Relaxed crystal structures

CoPd5Te (P4/mmm), relaxed in r2SCAN:
{"group": "P4/mmm", "cell": {"a": 3.981, "c": 7.321}, "sites": [["Co", "1c", 0.5, 0.5, 0], ["Te", "1b", 0, 0, 0.5], ["Pd", "1a", 0, 0, 0], ["Pd", "4i", 0, 0.5, 0.2542]]}

NiPd5Te (P4/mmm), relaxed in r2SCAN:
{"group": "P4/mmm", "cell": {"a": 3.94, "c": 7.414}, "sites": [["Ni", "1c", 0.5, 0.5, 0], ["Te", "1b", 0, 0, 0.5], ["Pd", "1a", 0, 0, 0], ["Pd", "4i", 0, 0.5, 0.2558]]}

Ni2Pd4Te (P4/mmm), relaxed in r2SCAN:
{"group": "P4/mmm", "cell": {"a": 3.981, "c": 7.037}, "sites": [["Ni", "1c", 0.5, 0.5, 0], ["Te", "1b", 0, 0, 0.5], ["Ni", "1a", 0, 0, 0], ["Pd", "4i", 0, 0.5, 0.2372]]}

Ni2Pd4Te (P4/mmm), relaxed in PBEsol:
{"group": "P4/mmm", "cell": {"a": 3.856, "c": 7.227}, "sites": [["Ni", "1c", 0.5, 0.5, 0], ["Te", "1b", 0, 0, 0.5], ["Ni", "1a", 0, 0, 0], ["Pd", "4i", 0, 0.5, 0.2411]]}

NiPd3Te (I4/mmm), relaxed in r2SCAN:
{"group": "I4/mmm", "cell": {"a": 4.062, "c": 19.719}, "sites": [["Ni", "2a", 0, 0, 0], ["Ni", "2b", 0, 0, 0.5], ["Pd", "8g", 0, 0.5, 0.0799], ["Pd", "4e", 0, 0, 0.1843], ["Te", "4e", 0, 0, 0.3224]]}

NiPd6InTe (P4/mmm), relaxed in r2SCAN:
{"group": "P4/mmm", "cell": {"a": 4.028, "c": 18.363}, "sites": [["Ni", "1c", 0.5, 0.5, 0], ["Ni", "1a", 0, 0, 0], ["Pd", "4i", 0, 0.5, 0.0894], ["Te", "2g", 0, 0, 0.1887], ["Pd", "4i", 0, 0.5, 0.2848], ["In", "2h", 0.5, 0.5, 0.3938], ["Pd", "2g", 0, 0, 0.3924], ["Pd", "2e", 0, 0.5, 0.5]]}

Ni2Pd9AlTe2 (P4/mmm), relaxed in r2SCAN:
{"group": "P4/mmm", "cell": {"a": 3.983, "c": 14.407}, "sites": [["Ni", "1c", 0.5, 0.5, 0], ["Ni", "1a", 0, 0, 0], ["Pd", "4i", 0, 0.5, 0.1161], ["Te", "2g", 0, 0, 0.2448], ["Pd", "4i", 0, 0.5, 0.3717], ["Al", "1d", 0.5, 0.5, 0.5], ["Pd", "1b", 0, 0, 0.5]]}

Ni4Pd6Te (P4/mmm), relaxed in r2SCAN:
{"group": "P4/mmm", "cell": {"a": 3.899, "c": 10.663}, "sites": [["Pd", "2f", 0, 0.5, 0], ["Ni", "2h", 0.5, 0.5, 0.1579], ["Ni", "2g", 0, 0, 0.1597], ["Pd", "4i", 0, 0.5, 0.3226], ["Te", "1b", 0, 0, 0.5]]}

MgNi2Pd9Te2 (P4/mmm), relaxed in r2SCAN:
{"group": "P4/mmm", "cell": {"a": 4.003, "c": 14.382}, "sites": [["Ni", "1c", 0.5, 0.5, 0], ["Ni", "1a", 0, 0, 0], ["Pd", "4i", 0, 0.5, 0.1155], ["Te", "2g", 0, 0, 0.2429], ["Pd", "4i", 0, 0.5, 0.3661], ["Mg", "1d", 0.5, 0.5, 0.5], ["Pd", "1b", 0, 0, 0.5]]}

LiNi2Pd9Te2 (P4/mmm), relaxed in r2SCAN:
{"group": "P4/mmm", "cell": {"a": 3.974, "c": 14.373}, "sites": [["Ni", "1c", 0.5, 0.5, 0], ["Ni", "1a", 0, 0, 0], ["Pd", "4i", 0, 0.5, 0.1169], ["Te", "2g", 0, 0, 0.2459], ["Pd", "4i", 0, 0.5, 0.3693], ["Li", "1d", 0.5, 0.5, 0.5], ["Pd", "1b", 0, 0, 0.5]]}

Pd5AgTe (P4/mmm), relaxed in r2SCAN:
{"group": "P4/mmm", "cell": {"a": 4.027, "c": 7.407}, "sites": [["Ag", "1c", 0.5, 0.5, 0], ["Te", "1b", 0, 0, 0.5], ["Pd", "1a", 0, 0, 0], ["Pd", "4i", 0, 0.5, 0.2669]]}

Ni2Pd9AgTe2 (P4/mmm), relaxed in r2SCAN:
{"group": "P4/mmm", "cell": {"a": 3.996, "c": 14.505}, "sites": [["Ni", "1c", 0.5, 0.5, 0], ["Ni", "1a", 0, 0, 0], ["Pd", "4i", 0, 0.5, 0.1148], ["Te", "2g", 0, 0, 0.2417], ["Pd", "4i", 0, 0.5, 0.3625], ["Ag", "1d", 0.5, 0.5, 0.5], ["Pd", "1b", 0, 0, 0.5]]}

Pd5CuTe (P4/mmm), relaxed in r2SCAN:
{"group": "P4/mmm", "cell": {"a": 3.958, "c": 7.335}, "sites": [["Cu", "1c", 0.5, 0.5, 0], ["Te", "1b", 0, 0, 0.5], ["Pd", "1a", 0, 0, 0], ["Pd", "4i", 0, 0.5, 0.2553]]}

Ni2Pd9CdTe2 (P4/mmm), relaxed in r2SCAN:
{"group": "P4/mmm", "cell": {"a": 4.016, "c": 14.468}, "sites": [["Ni", "1c", 0.5, 0.5, 0], ["Ni", "1a", 0, 0, 0], ["Pd", "4i", 0, 0.5, 0.1143], ["Te", "2g", 0, 0, 0.2405], ["Pd", "4i", 0, 0.5, 0.3619], ["Cd", "1d", 0.5, 0.5, 0.5], ["Pd", "1b", 0, 0, 0.5]]}

MgNi2Pd9Te2 (P4mm), relaxed in r2SCAN:
{"group": "P4mm", "cell": {"a": 4.045, "c": 13.662}, "sites": [["Ni", "1a", 0, 0, 0], ["Ni", "1b", 0.5, 0.5, 0.0014], ["Pd", "2c", 0.5, 0, 0.1144], ["Mg", "1b", 0.5, 0.5, 0.2564], ["Pd", "1a", 0, 0, 0.254], ["Pd", "2c", 0.5, 0, 0.3945], ["Te", "1a", 0, 0, 0.5252], ["Pd", "1b", 0.5, 0.5, 0.5511], ["Pd", "1a", 0, 0, 0.7247], ["Te", "1b", 0.5, 0.5, 0.7458], ["Pd", "2c", 0.5, 0, 0.882]]}

MgNi2Pd9Te2 (P4/mmm), relaxed in PBEsol:
{"group": "P4/mmm", "cell": {"a": 3.938, "c": 14.432}, "sites": [["Ni", "1c", 0.5, 0.5, 0], ["Ni", "1a", 0, 0, 0], ["Pd", "4i", 0, 0.5, 0.1166], ["Te", "2g", 0, 0, 0.2421], ["Pd", "4i", 0, 0.5, 0.3651], ["Mg", "1d", 0.5, 0.5, 0.5], ["Pd", "1b", 0, 0, 0.5]]}

MgNi2Pd9Te2 (P4mm), relaxed in PBEsol:
{"group": "P4mm", "cell": {"a": 4.002, "c": 13.569}, "sites": [["Ni", "1a", 0, 0, 0], ["Ni", "1b", 0.5, 0.5, 0.0003], ["Pd", "2c", 0.5, 0, 0.1156], ["Mg", "1b", 0.5, 0.5, 0.2573], ["Pd", "1a", 0, 0, 0.2556], ["Pd", "2c", 0.5, 0, 0.3972], ["Te", "1a", 0, 0, 0.5288], ["Pd", "1b", 0.5, 0.5, 0.5513], ["Pd", "1a", 0, 0, 0.7259], ["Te", "1b", 0.5, 0.5, 0.7453], ["Pd", "2c", 0.5, 0, 0.8796]]}

MgNi2Pd9Te2 (Pm), relaxed in r2SCAN:
{"group": "Pm", "cell": {"a": 4.037, "b": 4.018, "c": 13.753, "beta": 94.06}, "sites": [["Ni", "1a", 0, 0, 0], ["Ni", "1b", 0.5015, 0.5, 0.0017], ["Pd", "1a", 0.5256, 0, 0.1174], ["Pd", "1b", 0.0332, 0.5, 0.1171], ["Mg", "1b", 0.5636, 0.5, 0.2601], ["Pd", "1a", 0.0606, 0, 0.257], ["Pd", "1a", 0.5933, 0, 0.3976], ["Pd", "1b", 0.0964, 0.5, 0.3992], ["Te", "1a", 0.115, 0, 0.5269], ["Pd", "1b", 0.6457, 0.5, 0.5631], ["Pd", "1a", 0.9366, 0, 0.7163], ["Te", "1b", 0.4504, 0.5, 0.745], ["Pd", "1a", 0.4773, 0, 0.8796], ["Pd", "1b", -0.029, 0.5, 0.8809]]}
